Relaxed structures from a DFT study of an ordered monolayer of the aminosilane C6H17NSi (O-H* + R-SiMe2(NMe2) → O-SiMe2R* + HNMe2, R = ethyl) on β-Si3N4(0001) with 6.0 OH and 6.0 NH per nm²; 2 molecules per nm², 1 per cell

They can include metastable forms, forms that only their symmetry keeps from distorting, and reference structures, such as a clean host or a free molecule. Many lattices were held, and may come from another functional. Learned potentials proposed many of the starting structures, and made any amorphous part.

A slab (4 C, 22 H, 20 N, 3 O and 16 Si atoms), relaxed in rev-vdW-DF2 with the first 20 atoms held:
65
Lattice="6.5791 3.7984 0 -6.5791 3.7984 0 0 0 36" pbc="T T F"
H 1.971 1.461 1
H 4.328 4.775 1
H 0.28 5.159 1
H -0.657 2.727 1.36
H -3.89 3.005 1.359
H -2.033 5.664 1.36
Si 1.52 2.207 2.197
N -0.203 2.392 2.197
N -4.406 2.779 2.197
N 2.193 3.798 2.197
Si 3.908 4.011 2.197
Si 1.152 5.177 2.197
N -1.97 6.225 2.197
N 1.97 1.372 3.649
Si -1.152 2.42 3.649
Si -3.908 3.586 3.649
N -2.193 3.798 3.649
N 4.406 4.818 3.649
N 0.203 5.205 3.649
Si -1.52 5.389 3.649
Si 1.512 2.205 5.109
N -0.219 2.391 5.111
N -4.391 2.787 5.105
N 2.191 3.8 5.135
Si 3.914 4.004 5.12
Si 1.153 5.188 5.111
N -1.963 6.209 5.116
N 1.971 1.378 6.561
Si -1.15 2.4 6.589
Si -3.91 3.593 6.574
N 4.41 4.792 6.593
N 0.22 5.233 6.575
Si -1.505 5.386 6.591
N -2.19 3.793 6.684
Si 1.544 2.203 8.04
N -0.141 2.396 7.966
N -4.392 2.723 7.995
N -1.998 6.23 8.035
Si 3.913 4.025 8.078
Si 1.146 5.137 8.052
N 2.206 3.786 8.193
H -3.595 2.633 8.638
H -2.526 5.595 8.654
H -0.599 2.723 8.818
H -4.699 4.185 9.227
H -0.593 5.766 9.211
O 2.076 1.349 9.352
O 4.377 4.896 9.385
O 0.174 5.162 9.381
H -3.365 3.539 10.985
H -1.703 5.637 11.011
Si 4.228 5.037 11.058
H 1.948 6.068 11.058
H -0.396 2.772 11.289
H 2.726 3.1 11.34
H 0.13 1.074 11.363
C -3.63 2.562 11.419
C -0.665 1.772 11.673
C 3.64 3.442 11.862
C -1.936 6.086 11.987
H -0.979 6.413 12.427
H -3.703 2.708 12.511
H -2.332 5.276 12.621
H -0.656 1.83 12.775
H 3.303 3.748 12.872

A slab (4 C, 22 H, 20 N, 3 O and 16 Si atoms), relaxed in rev-vdW-DF2 with the first 20 atoms held:
65
Lattice="6.5791 3.7984 0 -6.5791 3.7984 0 0 0 36" pbc="T T F"
H 1.971 1.461 1
H 4.328 4.775 1
H 0.28 5.159 1
H -0.657 2.727 1.36
H -3.89 3.005 1.359
H -2.033 5.664 1.36
Si 1.52 2.207 2.197
N -0.203 2.392 2.197
N -4.406 2.779 2.197
N 2.193 3.798 2.197
Si 3.908 4.011 2.197
Si 1.152 5.177 2.197
N -1.97 6.225 2.197
N 1.97 1.372 3.649
Si -1.152 2.42 3.649
Si -3.908 3.586 3.649
N -2.193 3.798 3.649
N 4.406 4.818 3.649
N 0.203 5.205 3.649
Si -1.52 5.389 3.649
Si 1.509 2.202 5.112
N -0.219 2.402 5.106
N -4.395 2.79 5.115
N 2.193 3.795 5.137
Si 3.915 4.006 5.11
Si 1.154 5.185 5.119
N -1.961 6.212 5.11
N 1.933 1.37 6.575
Si -1.157 2.417 6.577
Si -3.914 3.599 6.59
N 4.402 4.817 6.563
N 0.223 5.217 6.591
Si -1.505 5.403 6.59
N -2.192 3.806 6.685
N -0.166 2.437 8.004
N -4.395 2.744 8.033
Si 3.898 4.037 8.042
N -2.006 6.279 7.968
Si 1.555 2.216 8.056
Si 1.135 5.169 8.076
N 2.197 3.81 8.198
H -0.468 3.195 8.632
H -3.581 2.603 8.652
H -2.092 5.706 8.809
H -1.281 1.476 9.194
H -4.67 4.17 9.174
O 4.376 4.938 9.348
O 2.023 1.34 9.366
O 0.136 5.119 9.373
H -0.255 2.791 11.127
H 4.863 3.179 11.052
Si 0.084 5.242 11.054
H -2.41 5.336 11.126
H 2.302 3.123 11.223
H -5.228 3.586 11.289
H 2.466 5.983 11.28
C -1.579 5.972 11.48
C 1.485 6.346 11.63
C 0.23 3.52 11.804
C 1.666 3.08 12.118
H 1.706 2.044 12.49
H -1.683 6.054 12.575
H -0.384 3.509 12.725
H 1.515 6.363 12.733
H 2.123 3.728 12.883

A slab (4 C, 22 H, 20 N, 3 O and 16 Si atoms), relaxed in rev-vdW-DF2 with the first 20 atoms held:
65
Lattice="6.5791 3.7984 0 -6.5791 3.7984 0 0 0 36" pbc="T T F"
H 1.971 1.461 1
H 4.328 4.775 1
H 0.28 5.159 1
H -0.657 2.727 1.36
H -3.89 3.005 1.359
H -2.033 5.664 1.36
Si 1.52 2.207 2.197
N -0.203 2.392 2.197
N -4.406 2.779 2.197
N 2.193 3.798 2.197
Si 3.908 4.011 2.197
Si 1.152 5.177 2.197
N -1.97 6.225 2.197
N 1.97 1.372 3.649
Si -1.152 2.42 3.649
Si -3.908 3.586 3.649
N -2.193 3.798 3.649
N 4.406 4.818 3.649
N 0.203 5.205 3.649
Si -1.52 5.389 3.649
Si 1.509 2.202 5.113
N -0.219 2.401 5.107
N -4.394 2.791 5.116
N 2.193 3.796 5.135
Si 3.914 4.005 5.11
Si 1.155 5.186 5.117
N -1.963 6.211 5.109
N 1.931 1.37 6.58
Si -1.158 2.414 6.577
Si -3.914 3.6 6.592
N 4.401 4.813 6.565
N 0.223 5.221 6.587
Si -1.505 5.401 6.587
N -2.191 3.804 6.683
N -0.17 2.433 8.005
N -4.395 2.75 8.037
Si 3.895 4.031 8.042
N -2.017 6.271 7.964
Si 1.551 2.22 8.058
Si 1.136 5.174 8.069
N 2.193 3.814 8.191
H -0.477 3.191 8.63
H -3.582 2.609 8.658
H -2.104 5.694 8.802
H -1.278 1.453 9.201
H -4.69 4.194 9.22
O 2.017 1.364 9.387
O 4.379 4.916 9.355
O 0.13 5.125 9.356
H -2.415 4.792 10.831
H -1.585 3.237 10.955
Si 0.027 5.105 11.034
H 5.764 3.644 11.206
H 1.493 3.107 11.373
H -5.622 3.603 11.404
C -1.617 4.258 11.383
H 2.437 4.613 11.437
C 0.02 6.874 11.649
C 1.479 4.15 11.732
H -0.096 6.901 12.746
H 1.437 4.134 12.834
C -2 4.178 12.871
H -2.962 3.659 13.011
H -2.103 5.182 13.313
H -1.244 3.63 13.456

A slab (12 H, 20 N, 3 O and 15 Si atoms), relaxed in rev-vdW-DF2 with the first 20 atoms held:
50
Lattice="6.5791 3.7984 0 -6.5791 3.7984 0 0 0 36" pbc="T T F"
H 1.971 1.461 1
H 4.328 4.775 1
H 0.28 5.159 1
H -0.657 2.727 1.36
H -3.89 3.005 1.359
H -2.033 5.664 1.36
Si 1.52 2.207 2.197
N -0.203 2.392 2.197
N -4.406 2.779 2.197
N 2.193 3.798 2.197
Si 3.908 4.011 2.197
Si 1.152 5.177 2.197
N -1.97 6.225 2.197
N 1.97 1.372 3.649
Si -1.152 2.42 3.649
Si -3.908 3.586 3.649
N -2.193 3.798 3.649
N 4.406 4.818 3.649
N 0.203 5.205 3.649
Si -1.52 5.389 3.649
Si 1.509 2.204 5.112
N -0.221 2.4 5.112
N -4.391 2.79 5.112
N 2.193 3.799 5.138
Si 3.916 4.003 5.112
Si 1.154 5.188 5.112
N -1.968 6.206 5.112
N 1.935 1.371 6.577
Si -1.157 2.407 6.587
Si -3.916 3.597 6.587
N 4.424 4.789 6.577
N 0.22 5.236 6.577
Si -1.506 5.392 6.587
N -2.193 3.798 6.683
N -0.174 2.43 8.017
N -4.388 2.734 8.017
N -2.019 6.231 8.016
Si 1.537 2.211 8.059
Si 3.897 4.024 8.059
Si 1.146 5.161 8.059
N 2.193 3.799 8.188
H -3.595 2.617 8.666
H -0.469 3.176 8.665
H -2.515 5.603 8.666
H -1.296 1.449 9.27
H -4.678 4.198 9.273
H -0.603 5.751 9.277
O 2.072 1.367 9.367
O 4.36 4.91 9.366
O 0.148 5.117 9.367
